Relaxed point defects in BaHf6N9 (P-1)

Each is one defect in a periodic cell, named by the atoms that it adds and removes. Nearby atoms may have rearranged, and its site needn't be the most stable one. Unless it was free, the lattice is the bulk crystal's, which may come from another functional.

One interstitial He atom (Ba4HeHf24N36), relaxed in r2SCAN with the lattice free:
65
Lattice="-7.9254 6.5282 0.498 5.6095 0.0697 8.7423 19.2155 6.7537 17.0379" pbc="T T T"
N -4.023 4.877 2.77
Hf 3.29 1.895 4.219
N 3.889 3.512 5.308
Ba -2.155 5.011 5.406
N -4.481 6.455 5.381
N 1.659 4.93 6.464
N 6.947 3.394 7.015
Hf 2.847 6.626 7.112
Hf 2.912 3.261 7.16
N -1.001 6.571 7.456
Hf 0.17 8.238 7.91
N 4.209 1.671 8.023
Hf 0.211 4.941 7.983
N 4.256 5.008 8.075
Hf 5.631 3.341 8.748
Hf 5.655 6.626 8.762
N 1.67 6.61 8.995
N 7.008 1.677 9.427
N 7.057 5.013 9.48
Hf 3.127 8.271 10.004
Hf 3.171 4.976 10.082
Hf 8.358 3.428 10.336
N 4.316 3.29 10.482
N 4.338 6.644 10.535
Hf 0.495 6.591 10.878
N 9.549 4.992 11.044
N 1.69 8.284 11.531
N 7.395 3.178 12.189
N 7.807 6.76 12.61
Ba 5.472 8.2 12.582
Hf 8.903 8.539 12.991
Hf 7.989 4.794 13.278
Ba 11.425 5.132 13.691
N 9.078 6.571 13.652
He 11.388 8.211 13.88
N 9.506 10.164 14.072
N 15.22 5.051 14.734
N 7.361 8.34 15.22
Hf 16.419 6.739 15.379
N 12.577 6.68 15.749
N 12.594 10.031 15.782
Hf 8.554 9.907 15.926
Hf 13.75 8.349 16.191
Hf 13.785 5.055 16.263
N 9.855 8.312 16.784
N 9.9 11.648 16.839
N 15.242 6.723 17.271
N 15.256 10.002 17.281
Hf 11.278 9.981 17.514
N 7.298 9.964 17.753
N 12.654 8.32 18.193
N 12.703 11.659 18.238
Hf 16.687 8.383 18.277
Hf 16.739 5.089 18.351
N 17.909 6.756 18.797
Hf 13.996 10.07 19.106
Hf 14.059 6.703 19.159
N 9.963 9.933 19.248
N 15.247 8.399 19.808
Ba 19.088 8.298 20.789
N 21.402 6.879 20.876
N 13.013 9.823 20.957
Hf 13.617 11.44 22.045
N 20.937 8.452 23.494
Hf 16.903 13.337 26.267
